Relaxed structures from a DFT study of these cases:
- bis(ethylbenzene)molybdenum adsorbed on a full inhibitor layer of butylphosphonic acid (bound by BuPO3H2 → PC4H10O3* + ½ H2; 5.9 per nm²) on bare Mo(110)
- the reaction [C4H10O3P]* + Mo(PhEt)2 → [C4H10O3P]Mo(PhEt)* + PhEt (Mo(PhEt)2 = bis(ethylbenzene)molybdenum) at a full inhibitor layer of butylphosphonic acid (bound by BuPO3H2 → PC4H10O3* + ½ H2; 5.9 per nm²) on bare Mo(110)
- the reaction Mo(PhEt)2 → Mo(PhEt)* + PhEt* (Mo(PhEt)2 = bis(ethylbenzene)molybdenum) at a full inhibitor layer of butylphosphonic acid (bound by BuPO3H2 → PC4H10O3* + ½ H2; 5.9 per nm²) on bare Mo(110)
- the reaction Mo(PhEt)2 → C16H19Mo* + H* (by C-H scission; Mo(PhEt)2 = bis(ethylbenzene)molybdenum) at a full inhibitor layer of butylphosphonic acid (bound by BuPO3H2 → PC4H10O3* + ½ H2; 5.9 per nm²) on bare Mo(110)
- bis(ethylbenzene)molybdenum adsorbed on a full inhibitor layer of butylphosphonic acid (bound by BuPO3H2 → PC4H10O3* + ½ H2; 5.9 per nm²), less one molecule per cell, on bare Mo(110)
- the reaction Mo(PhEt)2 → C16H19Mo* + H* (by C-H scission; Mo(PhEt)2 = bis(ethylbenzene)molybdenum) at a full inhibitor layer of butylphosphonic acid (bound by BuPO3H2 → PC4H10O3* + ½ H2; 5.9 per nm²), less one molecule per cell, on bare Mo(110)
- the reaction [C4H10O3P]* + Mo(PhEt)2 → [C4H10O3P]Mo(PhEt)* + PhEt (Mo(PhEt)2 = bis(ethylbenzene)molybdenum) at a full inhibitor layer of butylphosphonic acid (bound by BuPO3H2 → PC4H10O3* + ½ H2; 5.9 per nm²), less one molecule per cell, on bare Mo(110)
- the reaction Mo(PhEt)2 → Mo(PhEt)* + PhEt* (Mo(PhEt)2 = bis(ethylbenzene)molybdenum) at a full inhibitor layer of butylphosphonic acid (bound by BuPO3H2 → PC4H10O3* + ½ H2; 5.9 per nm²), less one molecule per cell, on bare Mo(110)

They can include metastable forms and reference structures, such as a clean host or a free molecule. Learned potentials proposed many of the starting structures, and made any amorphous part.

A slab (C48H100Mo89O24P8), relaxed in r2SCAN+rVV10 with the first 44 atoms held:
269
Lattice="12.9631 0 0 -6.1003 11.8623 0 0 0 35" pbc="T T F"
Mo 6.482 0 6
Mo 9.15 0.539 6
Mo 11.819 1.078 6
Mo 1.525 1.618 6
Mo 4.194 2.157 6
Mo 6.863 2.696 6
Mo 9.532 3.235 6
Mo -0.762 3.774 6
Mo 1.906 4.314 6
Mo 4.575 4.853 6
Mo 7.244 5.392 6
Mo -3.05 5.931 6
Mo -0.381 6.47 6
Mo 2.288 7.01 6
Mo 4.957 7.549 6
Mo 7.625 8.088 6
Mo -2.669 8.627 6
Mo 0 9.166 6
Mo 2.669 9.706 6
Mo 5.338 10.245 6
Mo -4.957 10.784 6
Mo -2.288 11.323 6
Mo 0 0 8.223
Mo 2.669 0.539 8.223
Mo 5.338 1.078 8.223
Mo 8.007 1.618 8.223
Mo 10.676 2.157 8.223
Mo 0.381 2.696 8.223
Mo 3.05 3.235 8.223
Mo 5.719 3.774 8.223
Mo 8.388 4.314 8.223
Mo -1.906 4.853 8.223
Mo 0.763 5.392 8.223
Mo 3.431 5.931 8.223
Mo 6.1 6.47 8.223
Mo 8.769 7.01 8.223
Mo -1.525 7.549 8.223
Mo 1.144 8.088 8.223
Mo 3.813 8.627 8.223
Mo 6.482 9.166 8.223
Mo -3.813 9.706 8.223
Mo -1.144 10.245 8.223
Mo 1.525 10.784 8.223
Mo 4.194 11.323 8.223
Mo 4.569 4.865 10.421
Mo 7.242 5.377 10.437
Mo 2.287 7.011 10.436
Mo 4.952 7.551 10.445
Mo 7.632 8.091 10.43
Mo -2.666 8.62 10.444
Mo 5.347 10.246 10.441
Mo -2.285 11.329 10.446
Mo 6.491 0.009 10.491
Mo 9.155 0.531 10.501
Mo 11.815 1.08 10.467
Mo 1.526 1.613 10.452
Mo 4.199 2.151 10.453
Mo 6.88 2.7 10.487
Mo 9.525 3.228 10.488
Mo -0.759 3.767 10.45
Mo 1.896 4.315 10.464
Mo 9.917 5.913 10.462
Mo -0.391 6.474 10.453
Mo -0.002 9.166 10.477
Mo 2.668 9.722 10.467
Mo -4.956 10.794 10.455
Mo 5.726 3.824 12.52
Mo 8.786 6.977 12.49
Mo 2.726 0.6 12.595
Mo 5.26 1.123 12.646
Mo 0.423 2.658 12.63
Mo 2.996 3.302 12.571
Mo -1.903 4.877 12.585
Mo 0.733 5.433 12.612
Mo 3.484 5.918 12.582
Mo 6.025 6.456 12.575
Mo 1.15 8.091 12.566
Mo 3.806 8.614 12.596
Mo 6.559 9.103 12.556
Mo -3.867 9.709 12.608
Mo -1.141 10.282 12.556
Mo 4.263 11.287 12.636
Mo 6.872 11.796 12.634
Mo 8.061 1.581 12.67
Mo 10.738 2.193 12.67
Mo 8.364 4.31 12.745
Mo -1.584 7.551 12.737
Mo 1.466 10.796 12.752
O 5.503 2.635 14.417
O 6.408 7.815 14.4
O -1.365 8.962 14.411
O 3.292 4.837 14.518
O 8.477 5.872 14.486
O 7.899 0.047 14.638
O 8.019 2.945 14.578
O -1.983 6.106 14.601
O 1.142 9.121 14.577
O 0.569 2.423 14.834
O 0.847 5.423 14.844
O 3.993 8.432 14.835
O -3.857 9.937 14.794
O 4.246 11.338 14.752
O 2.477 0.622 14.925
O 10.987 2.416 14.873
O -5.902 11.5 14.943
H 1.836 1.405 14.951
H -0.449 11.325 15.185
P 6.679 3.034 15.323
H 7.01 5.151 15.31
P -0.179 9.24 15.34
P 9.674 6.237 15.394
H 3.032 7.468 15.436
P 5.385 8.28 15.45
H -3.572 8.462 15.429
P -4.478 11.19 15.378
P 2.235 5.374 15.488
H 6.067 10.382 15.529
H -0.168 4.72 15.638
P 3.02 11.719 15.557
H 9.887 1.819 15.75
P -0.694 2.634 15.673
O 6.519 4.507 15.875
O -0.402 10.689 15.944
O 2.585 6.786 16.048
O -3.491 7.659 16.018
O 5.863 9.599 16.122
O 9.365 1.191 16.346
O -0.661 4.076 16.265
H -0.5 7.196 16.399
H 6.705 1.014 16.485
H 9.423 4.196 16.544
H 5.033 6.199 16.535
H 2.428 9.625 16.51
C 6.57 2.048 16.805
H 1.892 3.402 16.776
C 5.433 7.165 16.846
C -0.181 8.176 16.776
H 11.948 0.614 16.866
H 4.408 2.112 16.851
C 9.692 5.209 16.866
C 2.824 10.557 16.914
C 2.283 4.398 16.996
H 6.503 7.02 17.03
H 0.864 8.051 17.072
C -0.683 1.613 17.154
H 3.35 4.276 17.214
H -2.224 5.15 17.16
H 3.863 10.35 17.191
H -3.104 10.908 17.212
C -4.171 11.162 17.151
H 0.368 1.532 17.447
H 7.42 2.292 17.446
H 1.858 0.335 17.49
C 5.245 2.19 17.554
H -2.073 8.737 17.671
H 8.046 9.218 17.719
H 7.792 5.606 17.85
H 0.531 5.26 17.918
H 3.696 7.872 17.919
H 1.002 11.171 17.895
H 10.451 2.356 18.039
H 5.185 3.182 18.02
C -1.027 8.622 17.969
H 6.913 10.522 17.99
H 5.109 0.133 18.119
C 8.862 5.663 18.069
C 4.752 7.672 18.115
C -4.993 10.256 18.06
C 2.057 11.042 18.139
C 1.565 5.036 18.186
C 11.478 2.143 18.34
H 9.09 6.711 18.293
H -0.683 9.601 18.32
H 8.531 0.165 18.44
H 2.043 5.994 18.422
H 5.207 8.621 18.419
C 5.115 1.107 18.62
H -1.054 3.089 18.682
H -1.292 6.64 18.75
H 2.971 1.288 18.878
H 4.435 5.713 18.946
H 1.805 9.096 19.027
H 11.042 0.191 19.118
H 8.82 3.78 19.111
C -0.922 7.61 19.104
H 1.165 3.162 19.162
H 6.006 1.122 19.259
C 9.177 4.801 19.291
C 4.874 6.67 19.257
H 0.136 7.454 19.345
C 2.188 10.083 19.316
C 1.579 4.145 19.42
H 10.266 4.72 19.395
H 5.937 6.473 19.439
C 11.46 1.137 19.485
C 3.878 1.259 19.484
H 3.25 9.935 19.547
C -4.55 10.357 19.513
H -3.485 10.113 19.59
H 2.615 3.961 19.722
H -0.472 0.916 19.792
H -4.643 11.395 19.852
H 3.919 2.18 20.06
H 7.639 8.409 20.079
H 3.781 0.434 20.194
H -2.745 8.119 20.158
H -0.25 4.912 20.298
H 9.616 1.805 20.406
H 3.138 7.309 20.39
C -1.676 8.02 20.358
C 7.593 9.449 20.418
H 6.541 9.748 20.41
H 0.393 10.733 20.351
H 7.503 5.411 20.54
C 4.211 7.155 20.539
C 0.793 4.742 20.58
C 8.591 5.338 20.588
C 1.457 10.582 20.553
C 10.658 1.624 20.685
H -1.319 8.982 20.735
H 5.591 4.544 20.786
H 8.978 6.335 20.808
H 1.209 5.708 20.882
H 4.636 8.111 20.858
H 1.863 11.545 20.877
H 11.063 2.564 21.071
H 7.347 2.819 21.237
H -1.554 7.282 21.155
H 8.834 4.691 21.434
H 4.341 6.446 21.36
H 1.545 9.882 21.388
H 10.665 0.895 21.498
H 1.552 1.877 21.548
C 5.383 3.72 21.456
H 0.8 4.088 21.453
H 7.942 9.48 21.453
C 6.372 2.738 21.704
H 3.352 4.368 21.888
C 4.111 3.615 22.075
H 2.017 0.464 22.489
C 1.584 1.465 22.559
C 6.094 1.666 22.585
H 6.855 0.924 22.794
H 0.558 1.368 22.922
C 3.811 2.533 22.94
C 4.821 1.569 23.2
C 2.422 2.355 23.483
H 1.947 3.335 23.589
H 7.839 5.794 23.556
Mo 5.684 3.62 23.699
H 5.515 6.663 23.839
H 4.609 0.747 23.876
C 7.153 5.289 24.227
C 5.833 5.779 24.385
H 2.469 1.912 24.482
H 3.188 6.141 24.515
H 8.56 3.728 24.766
C 7.56 4.12 24.91
C 4.908 5.118 25.239
C 3.527 5.671 25.444
H 2.837 4.849 25.653
C 6.647 3.445 25.757
C 5.334 3.953 25.926
H 6.948 2.538 26.268
H 4.159 7.523 26.385
H 4.631 3.427 26.564
C 3.484 6.689 26.586
H 2.478 7.089 26.72
H 3.797 6.23 27.525

A slab (C48H100Mo89O24P8), relaxed in r2SCAN+rVV10 with the first 44 atoms held:
269
Lattice="12.9631 0 0 -6.1003 11.8623 0 0 0 35" pbc="T T F"
Mo 6.482 0 6
Mo 9.15 0.539 6
Mo 11.819 1.078 6
Mo 1.525 1.618 6
Mo 4.194 2.157 6
Mo 6.863 2.696 6
Mo 9.532 3.235 6
Mo -0.762 3.774 6
Mo 1.906 4.314 6
Mo 4.575 4.853 6
Mo 7.244 5.392 6
Mo -3.05 5.931 6
Mo -0.381 6.47 6
Mo 2.288 7.01 6
Mo 4.957 7.549 6
Mo 7.625 8.088 6
Mo -2.669 8.627 6
Mo 0 9.166 6
Mo 2.669 9.706 6
Mo 5.338 10.245 6
Mo -4.957 10.784 6
Mo -2.288 11.323 6
Mo 0 0 8.223
Mo 2.669 0.539 8.223
Mo 5.338 1.078 8.223
Mo 8.007 1.618 8.223
Mo 10.676 2.157 8.223
Mo 0.381 2.696 8.223
Mo 3.05 3.235 8.223
Mo 5.719 3.774 8.223
Mo 8.388 4.314 8.223
Mo -1.906 4.853 8.223
Mo 0.763 5.392 8.223
Mo 3.431 5.931 8.223
Mo 6.1 6.47 8.223
Mo 8.769 7.01 8.223
Mo -1.525 7.549 8.223
Mo 1.144 8.088 8.223
Mo 3.813 8.627 8.223
Mo 6.482 9.166 8.223
Mo -3.813 9.706 8.223
Mo -1.144 10.245 8.223
Mo 1.525 10.784 8.223
Mo 4.194 11.323 8.223
Mo -0.758 3.765 10.448
Mo 4.563 4.858 10.424
Mo 7.239 5.379 10.436
Mo 2.286 7.013 10.441
Mo 4.947 7.549 10.448
Mo 7.633 8.094 10.435
Mo 6.477 0.004 10.467
Mo 9.166 0.535 10.463
Mo 11.814 1.077 10.469
Mo 1.524 1.607 10.453
Mo 4.194 2.141 10.454
Mo 6.876 2.701 10.466
Mo 9.533 3.235 10.464
Mo 1.894 4.31 10.466
Mo 9.917 5.915 10.465
Mo -0.382 6.485 10.47
Mo -2.659 8.624 10.455
Mo -0.003 9.171 10.506
Mo 2.663 9.718 10.466
Mo 5.343 10.244 10.45
Mo -4.954 10.794 10.453
Mo -2.281 11.319 10.46
Mo 5.732 3.82 12.518
Mo 8.784 6.975 12.492
Mo 2.72 0.588 12.603
Mo 5.273 1.111 12.646
Mo 8.023 1.645 12.562
Mo 0.413 2.652 12.632
Mo 2.98 3.281 12.577
Mo -1.911 4.867 12.584
Mo 0.731 5.425 12.608
Mo 3.49 5.901 12.589
Mo 6.014 6.448 12.573
Mo 1.186 8.105 12.645
Mo 3.781 8.601 12.621
Mo 6.56 9.11 12.551
Mo -3.854 9.708 12.612
Mo -1.102 10.255 12.617
Mo 4.236 11.294 12.644
Mo 6.871 11.786 12.633
Mo 10.718 2.187 12.659
Mo 8.353 4.317 12.738
Mo -1.604 7.542 12.745
Mo 1.505 10.873 12.686
O 5.462 2.592 14.393
O 6.413 7.793 14.355
O 3.261 4.688 14.475
O 8.443 5.808 14.491
O -1.361 8.867 14.483
O 7.989 2.767 14.56
O -2.02 6.048 14.598
O 0.507 2.356 14.816
O 1.096 8.413 14.772
O 3.993 8.369 14.844
O -3.846 9.907 14.793
O 4.25 11.21 14.757
O 2.455 0.597 14.929
H 1.799 1.366 14.948
O 10.917 2.305 14.871
O 0.85 5.358 14.854
O 1.741 11.351 14.859
O 7.053 11.44 14.955
P 6.657 2.888 15.315
H 7.007 5.003 15.348
P 9.64 6.174 15.397
P 5.392 8.21 15.431
H -3.572 8.401 15.425
P -4.479 11.15 15.383
P 2.234 5.216 15.487
H 2.954 7.31 15.496
P -0.184 8.824 15.478
H 6.095 10.301 15.548
H -0.202 4.643 15.611
H 0.591 10.797 15.603
H 9.801 1.617 15.717
P -0.761 2.558 15.652
P 3.055 11.446 15.652
O 6.565 4.34 15.931
O -3.534 7.597 16.014
O 2.688 6.57 16.116
O 5.892 9.509 16.13
O -0.084 10.245 16.134
O -0.729 4.011 16.219
O 9.293 0.995 16.326
H 6.608 0.823 16.369
H 5.09 6.088 16.43
H 9.345 4.143 16.555
H -0.845 6.814 16.557
C 6.521 1.84 16.748
H 1.853 3.205 16.706
H 2.592 9.403 16.734
C 5.49 7.042 16.774
H 11.915 0.544 16.862
H 4.363 1.875 16.885
C 9.651 5.147 16.873
H 6.567 6.909 16.916
C -0.406 7.751 16.901
C 2.268 4.184 16.958
C -0.723 1.549 17.14
C 3.004 10.356 17.076
H 3.334 4.031 17.156
H -2.267 5.053 17.163
H 0.628 7.512 17.176
H -3.097 10.868 17.213
C -4.166 11.116 17.156
H 4.048 10.174 17.342
H 0.332 1.478 17.422
H 7.396 2.016 17.378
H 1.853 0.286 17.504
C 5.228 1.975 17.551
H 8.052 9.161 17.687
H 7.782 5.705 17.834
H 3.796 7.733 17.929
H -2.19 8.491 17.885
H 5.174 2.968 18.013
H 0.534 5.003 17.955
H 6.925 10.459 18
H 1.204 11.092 18.022
H 10.402 2.235 18.05
C 8.843 5.634 18.077
C 4.845 7.476 18.087
C -1.132 8.328 18.115
C -4.981 10.191 18.054
H -0.911 11.78 18.136
C 1.582 4.793 18.182
C 11.446 2.078 18.331
H 9.177 6.641 18.349
C 2.242 10.891 18.287
H 2.052 5.754 18.417
H -0.705 9.306 18.364
H 5.344 8.379 18.456
C 5.18 0.896 18.63
H -1.118 3.051 18.633
H 2.677 11.845 18.604
H 4.405 5.491 18.787
H 3.046 0.985 18.997
H 8.469 3.766 19.083
H -1.444 6.43 19.088
C 4.936 6.383 19.143
H 1.81 8.963 19.136
H 11.135 0.129 19.181
H 6.099 0.951 19.226
H 1.235 2.903 19.157
C 9.019 4.697 19.273
H 5.984 6.084 19.254
C -0.993 7.403 19.32
C 1.656 3.886 19.404
H 10.073 4.409 19.352
C 11.506 1.109 19.508
H 0.072 7.204 19.489
C 2.274 9.907 19.45
C -4.526 10.25 19.506
C 3.984 1.011 19.554
H -3.461 10.002 19.567
H 2.706 3.705 19.658
H 3.315 9.665 19.695
H -0.411 0.956 19.802
H -4.616 11.276 19.879
H 7.673 8.284 20.023
H 4.013 1.944 20.111
H 3.962 0.197 20.283
H 9.648 1.725 20.43
H -0.133 4.643 20.371
H 3.314 7.076 20.406
C 7.623 9.314 20.389
H 6.569 9.61 20.394
C 4.376 6.827 20.487
H -2.685 8.125 20.472
H 0.524 10.697 20.463
C 0.922 4.471 20.604
C 8.578 5.315 20.593
H 7.546 5.672 20.552
C -1.61 7.971 20.59
C 10.698 1.592 20.704
H 5.838 4.209 20.735
C 1.567 10.452 20.682
H 9.208 6.171 20.844
H 4.896 7.72 20.845
H -1.164 8.937 20.841
H 1.352 5.434 20.895
H 2.049 11.372 21.025
H 11.067 2.556 21.066
H 4.487 6.055 21.25
H 7.573 2.491 21.267
H 8.636 4.6 21.415
H -1.462 7.303 21.441
H 7.975 9.32 21.423
H 10.741 0.884 21.534
C 5.622 3.425 21.451
H 0.969 3.808 21.47
H 1.579 9.738 21.509
H 1.766 1.641 21.676
C 6.6 2.446 21.744
H 3.602 4.12 21.868
C 4.357 3.373 22.092
H 2.224 0.272 22.683
C 1.804 1.28 22.707
C 6.319 1.428 22.687
H 7.073 0.689 22.931
C 4.05 2.337 23.011
H 0.782 1.216 23.086
C 5.046 1.373 23.308
H 7.111 6.244 23.342
H 4.752 6.935 23.396
C 2.664 2.206 23.576
H 2.203 3.196 23.637
Mo 5.95 3.43 23.698
H 8.808 4.493 23.896
H 4.829 0.59 24.028
C 6.879 5.477 24.075
C 7.841 4.483 24.386
C 4.61 6.566 24.415
H 3.596 6.16 24.469
H 2.716 1.814 24.595
C 5.6 5.47 24.688
H 4.041 8.515 25.2
C 7.538 3.48 25.34
H 5.765 8.15 25.349
C 4.762 7.722 25.407
H 8.271 2.719 25.58
C 5.302 4.444 25.626
C 6.267 3.459 25.958
H 4.32 4.417 26.087
H 4.607 7.379 26.431
H 6.025 2.684 26.675

A slab (C32H80Mo88O24P8), relaxed in r2SCAN+rVV10 with the first 44 atoms held:
232
Lattice="12.9631 0 0 -6.1003 11.8623 0 0 0 30" pbc="T T F"
Mo 6.482 0 6
Mo 9.15 0.539 6
Mo 11.819 1.078 6
Mo 1.525 1.618 6
Mo 4.194 2.157 6
Mo 6.863 2.696 6
Mo 9.532 3.235 6
Mo -0.762 3.774 6
Mo 1.906 4.314 6
Mo 4.575 4.853 6
Mo 7.244 5.392 6
Mo -3.05 5.931 6
Mo -0.381 6.47 6
Mo 2.288 7.01 6
Mo 4.957 7.549 6
Mo 7.625 8.088 6
Mo -2.669 8.627 6
Mo 0 9.166 6
Mo 2.669 9.706 6
Mo 5.338 10.245 6
Mo -4.957 10.784 6
Mo -2.288 11.323 6
Mo 0 0 8.223
Mo 2.669 0.539 8.223
Mo 5.338 1.078 8.223
Mo 8.007 1.618 8.223
Mo 10.676 2.157 8.223
Mo 0.381 2.696 8.223
Mo 3.05 3.235 8.223
Mo 5.719 3.774 8.223
Mo 8.388 4.314 8.223
Mo -1.906 4.853 8.223
Mo 0.763 5.392 8.223
Mo 3.431 5.931 8.223
Mo 6.1 6.47 8.223
Mo 8.769 7.01 8.223
Mo -1.525 7.549 8.223
Mo 1.144 8.088 8.223
Mo 3.813 8.627 8.223
Mo 6.482 9.166 8.223
Mo -3.813 9.706 8.223
Mo -1.144 10.245 8.223
Mo 1.525 10.784 8.223
Mo 4.194 11.323 8.223
Mo -0.759 3.766 10.448
Mo 4.564 4.859 10.424
Mo 7.239 5.38 10.436
Mo 2.288 7.014 10.442
Mo 4.948 7.55 10.45
Mo 7.633 8.094 10.435
Mo 6.479 0.003 10.467
Mo 9.166 0.534 10.464
Mo 11.814 1.077 10.471
Mo 1.523 1.608 10.451
Mo 4.193 2.14 10.451
Mo 6.875 2.7 10.465
Mo 9.533 3.234 10.465
Mo 1.894 4.311 10.466
Mo 9.917 5.915 10.464
Mo -0.382 6.486 10.469
Mo -2.659 8.625 10.456
Mo -0.001 9.171 10.506
Mo 2.665 9.718 10.468
Mo 5.344 10.245 10.452
Mo -4.954 10.793 10.456
Mo -2.281 11.317 10.458
Mo 5.73 3.818 12.514
Mo 8.784 6.978 12.489
Mo 2.719 0.588 12.595
Mo 5.273 1.106 12.641
Mo 8.023 1.644 12.564
Mo 0.413 2.654 12.63
Mo 2.98 3.284 12.573
Mo -1.911 4.868 12.583
Mo 0.73 5.43 12.607
Mo 3.491 5.906 12.586
Mo 6.013 6.452 12.576
Mo 1.187 8.106 12.646
Mo 3.785 8.603 12.627
Mo 6.563 9.111 12.557
Mo -3.853 9.708 12.618
Mo -1.103 10.255 12.615
Mo 4.237 11.295 12.649
Mo 6.874 11.787 12.638
Mo 10.72 2.187 12.662
Mo 8.35 4.316 12.731
Mo -1.603 7.542 12.745
Mo 1.504 10.874 12.691
O 5.447 2.552 14.386
O 6.421 7.803 14.368
O 3.261 4.687 14.464
O 8.431 5.806 14.476
O -1.358 8.867 14.481
O 7.974 2.765 14.563
O -2.032 6.046 14.599
O 0.522 2.377 14.809
O 1.104 8.443 14.771
O -3.824 9.925 14.801
O 4.242 11.223 14.76
O 2.483 0.624 14.913
H 1.824 1.389 14.934
O 10.932 2.31 14.877
O 0.853 5.368 14.853
O 4.008 8.389 14.855
O 1.731 11.377 14.868
O -5.877 11.463 14.976
P 6.635 2.884 15.302
H 6.958 5.006 15.288
P 9.624 6.162 15.391
P 5.407 8.234 15.446
H -3.586 8.384 15.438
P -4.44 11.177 15.388
P 2.24 5.226 15.478
H 2.98 7.321 15.483
P -0.183 8.834 15.477
H -0.201 4.649 15.623
H 6.135 10.322 15.555
H 0.575 10.813 15.615
H 9.814 1.623 15.729
P -0.743 2.564 15.654
P 3.049 11.46 15.657
O 6.5 4.353 15.869
O -3.559 7.578 16.023
O 2.704 6.58 16.098
O 5.911 9.536 16.138
O -0.1 10.255 16.139
O -0.722 4.014 16.231
O 9.299 1.006 16.338
H 6.557 0.848 16.42
H 9.484 4.084 16.454
H 5.12 6.119 16.467
H -0.794 6.796 16.504
H 1.881 3.215 16.7
H 2.606 9.406 16.717
H 11.954 0.537 16.837
C 6.528 1.88 16.77
C 9.637 5.1 16.838
C 5.501 7.083 16.805
C -0.399 7.741 16.883
C 2.284 4.199 16.951
H 6.578 6.965 16.97
C -0.687 1.538 17.129
H 4.384 1.959 17.062
H 3.353 4.061 17.147
C 2.994 10.363 17.075
H -2.301 5.116 17.206
H 0.635 7.532 17.181
H -3.022 10.874 17.186
C -4.084 11.155 17.158
H 7.444 2.042 17.341
H 0.369 1.466 17.404
H 4.036 10.197 17.358
H 1.974 0.327 17.514
C 5.298 2.089 17.652
H 7.641 5.317 17.666
H 8.098 9.216 17.689
H -2.239 8.386 17.824
H 3.765 7.733 17.917
H 10.439 2.205 18.031
H 5.29 3.113 18.045
H 0.541 4.983 17.958
C 8.678 5.403 17.991
H 7.006 10.536 18.024
H 1.167 11.081 17.98
C 4.819 7.516 18.1
C -1.187 8.252 18.088
C -4.905 10.244 18.062
C 1.593 4.796 18.179
C 11.477 2.043 18.324
H 8.829 6.431 18.34
C 2.195 10.869 18.275
H 5.234 0.077 18.386
H 2.046 5.765 18.414
H -0.803 9.232 18.392
H 5.278 8.441 18.467
H 2.623 11.81 18.636
H -1.094 3.01 18.654
H 8.85 3.403 18.744
C 5.319 1.087 18.804
H 4.508 5.502 18.77
H -1.368 6.275 18.91
H 1.784 8.897 19.018
H 11.152 0.074 19.117
H 1.324 2.884 19.125
C 8.922 4.423 19.137
C 4.929 6.435 19.166
H 6.3 1.132 19.293
C -1.065 7.272 19.252
H 3.24 1.31 19.383
C 1.699 3.881 19.392
H 5.986 6.234 19.358
C 2.178 9.846 19.405
C 11.512 1.046 19.478
H 9.954 4.533 19.489
H -0.008 7.182 19.53
C -4.426 10.286 19.507
H 2.754 3.748 19.649
H -3.376 9.98 19.554
H 3.206 9.637 19.724
H -0.411 0.887 19.791
C 4.232 1.312 19.841
H -4.459 11.319 19.873
H 6.935 4.344 20.005
H 7.673 8.368 20.033
H -2.953 7.689 20.23
H 4.361 2.273 20.344
C 7.96 4.573 20.306
H 3.167 7.002 20.298
H 0.308 10.476 20.301
H 9.627 1.617 20.378
H -0.129 4.516 20.374
C 7.686 9.397 20.404
H 6.65 9.749 20.423
C 4.23 6.806 20.466
C -1.887 7.662 20.47
H 4.246 0.532 20.605
C 0.935 4.402 20.601
C 1.346 10.298 20.596
C 10.674 1.496 20.666
H 7.97 5.592 20.703
H -1.605 8.653 20.837
H 1.311 5.381 20.91
H 4.665 7.71 20.901
H 11.022 2.458 21.05
H 1.733 11.231 21.013
H 8.223 3.895 21.12
H 4.311 6.007 21.208
H -1.749 6.952 21.288
H 8.055 9.38 21.431
H 1.343 9.551 21.393
H 10.714 0.774 21.485
H 1.026 3.725 21.453
